Relaxed structures: amorphous Hf68Ge25Al7 oxide

A learned potential made each cell by melting and quenching, and DFT then relaxed it at 0 K.

A cell of the glass, with its volume free (Al2Ge9Hf23O67), relaxed in r2SCAN+rVV10:
101
Lattice="11.2031 0 0 0 11.2031 0 0 0 11.2031" pbc="T T T"
Al 5.895 11.118 0.046
Hf 3.386 8.798 0.144
O 8.89 1.15 0.252
O 0.28 6.399 0.34
Ge 4.261 2.582 0.518
O 10.857 3.17 0.677
O 4.982 7.517 0.663
Hf 9.62 10.607 0.819
O 8.107 3.714 0.851
O 4.803 9.999 0.891
Hf 4.331 5.616 1.046
O 0.204 0.178 1.103
O 2.854 1.78 1.105
O 10.27 8.564 1.104
O 7.306 10.547 1.072
Hf 6.528 8.605 1.332
O 1.97 8.84 1.432
Hf 0.934 1.901 1.501
O 5.181 3.687 1.63
Hf 8.697 5.604 1.618
O 2.638 6.202 1.893
Hf 0.71 7.471 2.049
Al 6.85 3.305 2.103
O 7.547 7.117 2.339
O 10.362 5.83 2.596
O 6.936 1.766 2.814
O 9.255 10.469 2.819
O 7.516 4.655 3.036
O 5.059 5.996 2.968
O 6.321 9.464 3.23
Hf 7.439 0.017 3.331
O 0.768 2.151 3.437
O 2.87 4.062 3.638
O 10.608 8.244 3.78
O 1.407 6.913 3.927
Hf 3.206 6.021 3.954
Hf 6.735 6.195 4.203
Ge 1.542 3.315 4.457
Hf 10.247 10.016 4.548
Hf 10.699 6.292 4.558
O 3.711 10.339 4.657
O 8.906 0.457 4.884
O 4.353 7.576 4.946
O 0.832 10.68 4.882
O 0.421 4.573 5.01
Hf 5.423 9.377 5.019
O 8.726 6.205 5.06
O 6.562 11.117 5.263
O 6.077 4.884 5.548
O 6.896 7.865 5.514
Ge 2.337 10.387 5.68
O 4.846 2.197 5.916
O 2.899 5.701 5.975
O 1.989 2.906 6.095
Ge 7.889 0.823 6.294
O 9.472 9.232 6.255
Ge 6.038 3.377 6.396
O 7.573 2.534 6.474
O 2.207 8.802 6.518
O 11.031 6.628 6.57
Hf 8.474 7.312 6.775
Hf 3.717 7.331 6.887
O 2.554 0.355 6.995
O 4.916 9.3 7.081
Hf 1.15 4.832 7.158
Hf 3.451 2.337 7.344
O 10.908 3.451 7.271
O 9.506 0.932 7.452
Hf 0.625 8.098 7.726
O 7.488 10.885 7.679
O 5.284 3.597 8.028
O 7.946 5.902 8.029
O 0.318 10.121 7.963
O 2.148 6.784 8.065
O 2.746 4.076 8.205
Ge 6.191 9.744 8.197
Hf 9.517 10.159 8.178
O 5.019 6.628 8.297
O 7.255 8.361 8.258
Ge 10.318 2.29 8.353
O 9.783 8.022 8.401
Hf 1.845 0.135 8.927
O 3.236 1.498 9.142
O 0.484 5.19 9.105
Hf 4.299 4.946 9.168
O 0.265 1.346 9.312
O 9.151 3.058 9.428
Hf 7.037 6.646 9.585
O 5.707 10.345 9.695
O 0.687 7.966 9.753
O 2.709 9.824 9.828
Ge 1.349 6.296 10.109
O 9.578 9.863 10.129
O 5.789 5.391 10.544
O 3.086 6.527 10.496
Hf 9.934 7.751 10.533
O 8.784 6.069 10.828
O 3.604 4.025 10.913
O 7.587 8.165 10.88
Ge 9.314 2.775 11.136
O 5.563 1.599 11.188

A cell of the glass, with its volume free (Al2Ge8Hf23O65), relaxed in r2SCAN+rVV10:
98
Lattice="10.573 0 0 0 10.573 0 0 0 10.573" pbc="T T T"
O 0.723 0.454 0.152
O 10.138 5.383 0.155
O 2.472 9.074 0.164
O 6.34 1.621 0.302
O 7.406 4.272 0.683
O 4.886 7.424 0.903
Hf 9.567 7.366 0.918
Hf 7.107 10.507 1.1
O 1.353 2.956 1.232
O 7.338 8.259 1.206
Hf 3.349 3.061 1.278
Ge 2.244 10.525 1.276
Hf 10.228 1.831 1.468
O 2.741 5.064 1.516
Hf 2.86 7.34 1.463
Hf 0.696 4.872 1.793
O 0.899 6.985 1.753
O 8.777 0.496 2.162
O 3.314 1.189 2.28
O 9.634 3.52 2.253
O 9.181 5.993 2.472
O 2.954 9.241 2.536
O 5.772 10.01 2.526
O 0.868 0.405 2.573
O 4.746 3.653 2.633
O 9.441 8.515 2.601
Hf 5.784 7.939 2.739
Hf 7.88 4.373 2.76
O 6.369 5.863 2.772
O 3.957 6.72 3.264
O 7.383 2.603 3.407
Ge 4.868 5.16 3.459
O 0.961 4.387 3.696
Hf 10.108 10.033 3.706
Hf 4.159 10.562 3.774
Hf 9.11 7.065 4.216
O 7.259 8.052 4.207
O 4.789 8.728 4.538
O 5.377 1.361 4.652
O 8.155 5.082 4.746
O 0.118 8.329 4.664
O 3.339 3.378 4.916
O 8.682 0.118 5.042
Ge 1.987 4.421 5.033
Hf 7.299 1.695 5.076
O 5.064 5.423 5.193
O 10.394 6.024 5.448
O 2.345 6.093 5.433
O 0.571 0.291 5.531
O 3.306 0.566 5.547
Hf 3.996 7.269 5.744
O 9.211 2.479 5.753
Al 1.018 7.317 5.827
O 2.348 8.566 5.906
Ge 6.971 8.451 5.966
Hf 4.383 2.351 6.237
O 6.366 3.115 6.233
Hf 9.479 4.444 6.219
O 8.611 7.833 6.222
O 0.992 3.795 6.33
Al 2.039 10.248 6.302
O 6.481 10.073 6.389
Ge 9.7 0.807 6.513
O 5.886 7.189 6.578
Hf 6.211 5.036 7.089
O 4.371 4.229 7.449
O 2.731 2.123 7.631
O 8.239 5.45 7.56
O 0.564 7.323 7.571
O 8.277 1.082 7.721
O 9.933 9.799 7.697
O 3.377 7.042 7.779
O 0.325 1.56 7.863
O 4.977 1.065 8.048
Ge 1.176 3.156 8.001
O 2.464 10.058 8.108
O 10.115 3.993 8.202
Hf 9.242 7.891 8.19
O 7.264 8.544 8.293
Hf 6.728 10.519 8.406
Ge 3.364 0.901 8.774
O 6.962 3.64 8.79
Hf 1.907 8.132 8.936
Hf 3.681 5.33 9.024
O 5.652 6.02 8.981
O 2.056 4.121 9.144
Hf 9.888 0.551 9.341
Hf 8.747 4.59 9.519
O 8.297 6.771 9.827
O 10.498 8.302 9.865
Hf 6.345 7.682 10.019
O 5.755 9.644 10.027
O 8.23 10.254 9.989
O 2.548 6.677 10.098
O 9.389 2.325 10.255
Ge 6.256 3.268 10.345
O 4.568 3.793 10.341
O 3.206 1.222 10.46

A cell of the glass, with its volume free (Al2Ge9Hf23O67), relaxed in r2SCAN+rVV10:
101
Lattice="10.6675 0 0 0 10.6675 0 0 0 10.6675" pbc="T T T"
O 0.513 2.165 0.001
O 4.834 3.189 0.294
O 8.833 5.735 0.345
Ge 4.29 4.826 0.424
O 0.807 4.6 0.45
O 5.331 9.477 0.51
Hf 6.737 2.784 0.637
O 3.447 0.553 0.692
O 8.826 2.934 0.728
O 9.934 7.955 0.79
Al 0.377 6.324 0.925
O 6.772 7.514 1.305
O 1.889 7.081 1.428
O 1.053 10.587 1.443
Ge 7.603 6.009 1.651
Hf 9.799 9.81 1.689
Hf 10.586 3.294 1.792
O 6.616 4.587 1.754
O 3.689 5.083 2.021
O 6.783 1.616 2.361
Hf 6.001 9.218 2.38
Hf 2.762 0.606 2.473
O 10.476 5.279 2.481
O 9.701 1.011 2.576
O 7.991 9.52 2.691
Ge 2.705 7.473 2.824
O 4.529 7.675 2.781
O 1.447 2.416 2.887
O 10.498 8.638 3.24
Ge 8.307 1.704 3.314
O 8.232 6.426 3.25
O 3.995 2.149 3.394
O 9.021 3.32 3.382
O 2.406 9.111 3.428
O 4.73 10.446 3.437
Hf 4.335 4.118 3.624
Hf 9.501 5.069 4.333
O 2.938 6.526 4.337
Hf 8.6 8.223 4.324
O 6.447 8.274 4.332
O 6.066 3.344 4.378
O 1.722 0.338 4.498
Ge 4.871 7.259 4.514
Ge 0.774 9.427 4.525
Hf 5.631 1.328 4.602
O 7.635 1.035 4.779
O 5.415 5.637 4.847
Hf 1.55 2.433 4.953
O 0.563 4.318 5.019
O 3.098 3.975 5.125
O 9.989 6.891 5.115
O 9.813 9.746 5.301
O 10.588 1.782 5.792
Hf 3.31 10.076 5.834
O 8.239 4.77 5.934
O 4.455 8.286 5.851
Hf 1.87 5.535 6.013
O 1.596 8.801 5.971
O 3.17 1.523 6.084
Hf 6.392 4.263 6.139
O 5.373 10.587 6.108
O 8.047 7.778 6.256
O 5.822 2.336 6.637
Hf 6.352 8.748 6.793
Hf 9.608 0.461 6.857
Al 9.616 7.141 6.923
O 7.757 10.178 7.115
O 0.57 6.467 7.186
O 2.955 6.778 7.231
O 2.062 4.044 7.411
O 4.865 4.502 7.521
Hf 3.756 2.677 7.634
O 8.375 1.849 7.715
O 3.039 9.822 7.703
Hf 6.544 0.894 8.008
O 6.011 7.128 8.022
O 10.217 8.643 8.025
Hf 1.687 8.139 8.177
O 0.017 0.872 8.515
Hf 4.29 6.193 8.524
O 8.903 6.406 8.48
O 5.758 9.623 8.622
O 4.672 1.225 8.728
O 9.98 3.821 8.935
O 2.446 2.163 9.065
Hf 1.363 3.758 9.359
O 7.3 3.895 9.424
Ge 8.677 4.927 9.403
O 3.721 8.012 9.419
Hf 9.158 1.922 9.601
Ge 9.647 7.841 9.623
O 0.629 6.983 9.737
O 8.014 8.502 9.715
O 1.762 9.728 9.728
Hf 3.869 10.185 9.656
O 3.099 4.948 9.757
O 7.193 1.289 9.959
Hf 6.159 8.024 10.002
Ge 0.792 0.407 10.27
O 5.364 6.043 10.355
O 9.655 0.029 10.538

A cell of the glass, with its volume free (Al4Ge8Hf23O68), relaxed in r2SCAN+rVV10:
103
Lattice="10.8315 0 0 0 10.8315 0 0 0 10.8315" pbc="T T T"
O 0.129 5.203 0.374
O 4.224 2.711 0.538
O 4.198 7.486 0.716
O 8.02 9.22 0.656
O 1.744 0.957 0.795
Ge 8.322 7.51 0.799
O 1.62 7.104 1.245
O 0.17 9.785 1.242
Al 5.253 1.58 1.536
O 2.534 4.793 1.524
O 9.963 7.403 1.528
Hf 2.453 2.742 1.588
O 0.268 2.992 1.607
O 7.207 6.56 1.644
Hf 10.581 0.912 1.712
O 6.256 0.02 1.977
Ge 3.094 8.016 1.971
Hf 0.692 5.34 2.365
O 3.809 9.581 2.365
O 6.439 2.426 2.538
O 3.77 1.43 2.643
O 8.947 2.066 2.753
O 9.473 5.024 2.862
O 9.32 10.536 2.883
Hf 10.408 8.775 2.982
O 5.814 5.019 3.156
O 1.618 9.042 3.261
Hf 7.551 0.622 3.362
O 1.021 1.051 3.545
O 3.247 7.018 3.466
O 1.744 3.684 3.649
Hf 7.509 6.27 3.586
Ge 9.179 3.521 3.673
O 8.584 8.046 3.696
Hf 2.813 10.702 3.661
O 0.504 6.694 3.801
Ge 6.147 3.386 3.946
O 7.707 4.158 4.46
Hf 4.492 5.792 4.479
O 5.938 7.226 4.604
Ge 1.294 2.401 4.797
O 4.609 3.564 4.814
O 6.474 1.775 4.989
O 10.158 3.041 5.017
Hf 1.78 7.692 4.965
O 10.776 8.886 5.071
O 7.834 10.417 5.069
O 2.887 1.375 5.278
O 3.123 9.341 5.313
O 8.1 6.602 5.636
Hf 8.908 8.711 5.672
O 2.952 5.921 5.801
Hf 4.655 1.971 6.145
O 5.53 5.501 6.331
O 5.199 10.718 6.351
O 0.935 2.581 6.546
Al 6.329 7.14 6.489
O 10.513 5.191 6.811
Ge 4.115 9.39 6.774
Hf 7.338 0.352 6.925
Al 9.909 3.191 6.937
O 1.508 7.647 6.948
O 7.152 8.719 6.924
Ge 8.842 5.913 7.068
O 8.938 1.658 7.228
O 4.74 7.772 7.228
O 9.177 10.046 7.266
O 3.699 3.334 7.371
O 8.349 4.223 7.412
Hf 3.939 5.37 7.54
O 9.635 7.49 7.455
O 6.027 1.835 7.736
Ge 0.785 6.305 7.711
O 7.345 6.429 8.116
O 1.891 4.905 8.191
O 3.364 9.658 8.306
Hf 1.865 2.711 8.368
O 10.559 3.059 8.691
Hf 8.244 8.597 8.736
Hf 9.863 0.575 8.789
O 1.043 0.773 8.785
Al 7.303 4.753 8.859
O 3.454 1.52 8.973
O 5.591 4.402 8.98
O 7.62 10.673 9.018
O 3.626 6.335 9.292
O 0.777 6.765 9.398
Hf 5.134 2.513 9.465
O 10.062 9.518 9.506
O 6.253 8.523 9.633
Hf 4.251 8.249 9.707
Hf 2.539 10.817 10.019
O 8.997 7.185 10.051
O 8.279 4.178 10.18
O 1.908 3.44 10.288
O 2.137 8.9 10.325
Hf 2.097 5.487 10.466
Hf 10.052 3.503 10.592
O 4.467 10.254 10.575
O 9.711 1.394 10.729
O 6.279 1.499 10.733
Hf 0.215 8.242 10.702
Hf 6.49 10.297 10.777

A cell of the glass, with its volume free (Al2Ge8Hf23O65), relaxed in r2SCAN+rVV10:
98
Lattice="10.737 0 0 0 10.737 0 0 0 10.737" pbc="T T T"
O 7.075 1.445 0.149
O 9.165 7.915 0.32
O 10.511 3.33 0.392
O 8.597 5.228 0.409
O 4.41 2.223 0.529
O 0.833 8.437 0.451
Al 6.782 10.276 0.573
O 6.263 8.543 1.003
O 3.485 4.966 1.1
Hf 3.498 0.527 1.175
O 5.863 4.174 1.187
Hf 7.517 6.941 1.151
Hf 10.029 9.646 1.172
Hf 1.753 3.859 1.296
O 0.517 5.54 1.314
O 3.401 9.172 1.435
O 1.794 1.784 1.473
O 5.473 0.227 1.634
O 8.159 10.358 1.699
Hf 6.169 2.241 1.895
Hf 9.499 4.458 2.024
O 8.042 3.08 2.483
O 6.005 6.531 2.456
O 0.824 10.419 2.539
Hf 4.926 8.338 2.625
O 0.268 3.252 2.819
Hf 4.651 5.053 2.79
O 8.963 6.195 2.84
Ge 0.606 1.437 2.862
O 3.529 6.806 2.863
O 9.508 8.697 2.888
O 3.44 0.663 3.251
O 5.022 3.038 3.335
O 2.602 3.866 3.377
O 9.651 1.042 3.663
O 6.969 1.17 3.821
O 6.444 8.953 3.752
Hf 8.046 9.96 3.769
Ge 8.444 2.28 4.064
Hf 10.12 7.311 4.255
O 1.152 8.372 4.258
Hf 2.195 10.122 4.271
O 0.983 5.867 4.404
O 3.702 8.825 4.372
O 1.433 1.592 4.451
O 9.527 3.846 4.506
Hf 3.599 2.307 4.585
Hf 2.733 7.027 4.723
Hf 0.988 3.922 4.831
O 6.794 5.119 4.787
O 4.183 5.504 4.897
O 9.073 8.755 5.213
Ge 8.245 4.6 5.615
O 7.834 2.68 5.705
O 4.195 0.677 5.808
O 9.317 6.028 5.81
O 7.611 10.565 5.893
Hf 6.162 1.281 6.048
O 5.14 3.042 5.96
O 2.478 3.244 6.004
Hf 5.471 5.001 6.305
O 1.786 10.215 6.289
O 2.736 7.089 6.749
O 0.184 7.66 6.765
Ge 8.497 9.325 6.783
O 0.635 4.563 6.896
Al 10.471 6.03 7.184
O 7.493 4.787 7.251
Ge 0.676 9.23 7.286
O 5.249 6.612 7.52
O 7.649 8.065 7.556
O 9.885 10.045 7.609
Hf 3.347 0.001 7.797
O 4.853 9.536 7.759
O 6.471 1.279 7.961
Hf 2.059 3.323 8.061
O 3.419 1.917 8.213
Ge 3.504 6.565 8.219
O 3.697 4.776 8.349
O 0.546 2.125 8.563
O 1.783 9.43 8.613
O 9.757 5.92 8.807
Hf 6.075 8.324 8.774
O 8.703 2.856 9.197
Hf 7.893 5.062 9.213
Ge 7.078 2.114 9.303
O 6.245 3.706 9.333
O 1.776 6.764 9.413
O 4.18 7.53 9.61
O 6.956 9.82 9.645
Ge 10.227 2.088 9.928
O 6.833 6.572 9.935
O 3.374 10.523 10.001
O 2.329 3.618 10.113
Hf 4.405 3.962 10.349
Hf 2.645 8.635 10.345
Hf 0.034 6.683 10.494
O 10.132 0.525 10.687

A cell of the glass, with its volume free (Al2Ge9Hf23O67), relaxed in r2SCAN+rVV10:
101
Lattice="10.8943 0 0 0 10.8943 0 0 0 10.8943" pbc="T T T"
O 9.88 3.021 0.085
Hf 9.287 9.27 0.27
Hf 3.352 6.445 0.418
O 8.675 0.392 0.522
O 9.802 7.147 0.545
O 1.222 1.15 0.653
Ge 4.519 9.476 0.785
O 4.242 2.224 0.941
O 3.205 10.671 0.88
O 5.819 10.608 1.226
O 4.867 5.284 1.27
Hf 10.262 1.513 1.414
Hf 6.01 3.561 1.392
O 4.115 7.95 1.437
O 0.047 5.141 1.651
O 7.997 8.847 1.86
O 10.31 10.264 1.933
O 2.491 5.652 2.011
O 7.816 3.836 2.104
Ge 10.463 6.771 2.145
Hf 2.65 1.635 2.183
Hf 7.57 0.036 2.307
O 0.799 2.733 2.438
O 0.719 7.961 2.641
O 6.481 1.678 2.703
Ge 1.392 4.4 2.812
O 9.006 1.399 3.009
O 2.945 3.591 3.263
O 5.44 3.798 3.343
Hf 4.296 5.511 3.33
Ge 0.208 9.53 3.347
O 1.463 10.859 3.331
O 9.238 6.535 3.456
Al 8.226 2.892 3.587
Hf 7.71 8.038 3.678
O 3.725 0.985 3.782
O 6.157 6.675 3.84
O 6.828 9.891 3.937
O 0.732 5.366 4.167
Hf 5.372 2.062 4.328
O 9.584 3.704 4.328
O 3.07 6.72 4.332
O 9.55 9.214 4.311
O 4.116 9.269 4.403
Ge 9.818 5.322 4.781
Hf 2.663 10.396 4.942
O 7.318 2.384 5.141
O 1.043 9.066 5.11
O 4.777 5.066 5.317
Hf 5.631 9.392 5.645
Hf 1.791 6.697 5.721
O 7.281 8.076 5.68
O 5.634 0.572 5.911
O 8.255 5.466 5.927
O 10.246 0.802 6.034
Hf 6.264 6.253 5.958
O 4.437 2.722 6.059
O 10.587 6.311 6.085
O 2.197 1.117 6.262
Hf 10.099 9.66 6.305
O 4.868 7.54 6.57
Ge 3.978 4.291 6.747
O 2.46 5.121 6.734
Hf 7.406 1.341 6.916
Ge 0.612 1.518 6.932
O 3.723 10.073 6.89
O 8.247 10.44 7.025
O 0.541 3.293 7.176
Hf 4.118 1.168 7.383
O 2.349 7.705 7.443
O 9.237 8.183 7.48
O 5.494 4.855 7.625
Hf 9.172 6.189 7.647
O 6.026 9.362 7.732
O 0.581 9.786 7.707
Al 7.696 8.988 8.041
O 7.158 6.705 8.143
O 8.453 2.415 8.167
O 3.352 3.138 8.173
Hf 4.205 8.567 8.267
O 5.89 1.349 8.399
Ge 1.638 3.222 8.589
O 0.012 6.41 8.662
O 1.024 1.453 8.751
Hf 1.009 8.142 8.894
Ge 5.994 5.731 9.099
O 3.496 0.82 9.291
O 9.087 4.956 9.315
O 4.598 6.726 9.545
O 2.69 8.999 9.649
O 8.088 9.048 9.708
Hf 8.231 3.191 9.923
O 1.445 4.134 10.012
O 5.062 9.644 9.998
Hf 1.822 10.84 10.112
O 6.617 4.604 10.254
O 0.214 9.543 10.264
Hf 5.195 0.933 10.447
Hf 10.798 5.348 10.434
O 1.531 6.741 10.541
O 6.711 2.18 10.842
